Relaxed point defects in YAlO3 (Pnma)

Each is one defect in a periodic cell, named by the atoms that it adds and removes. Nearby atoms may have rearranged, and its site needn't be the most stable one. Unless it was free, the lattice is the bulk crystal's, which may come from another functional.

One interstitial H atom (Al4HO12Y4, net moment 1 μB), relaxed in r2SCAN with the lattice free:
21
Lattice="-0.0313 0 5.1817 5.3522 0 10.3309 0 7.3901 0" pbc="T T T"
O 0.088 5.57 0.45
Y 0.29 1.875 2.504
O 1.038 4.05 3.663
O 1.038 7.09 3.663
H 1.153 1.875 4.526
Y 2.323 5.57 5.117
O 1.503 0.343 6.257
O 1.503 3.407 6.257
O 2.743 5.57 7.335
Al 2.628 0.025 7.784
Al 2.628 3.725 7.784
O 2.58 1.875 8.115
O 3.716 4.073 9.303
O 3.716 7.067 9.303
O 5.086 1.875 9.912
Al 5.296 3.761 10.35
Al 5.296 7.378 10.35
Y 2.941 1.875 10.512
O 4.215 0.324 11.889
O 4.215 3.426 11.889
Y 4.981 5.57 13.001
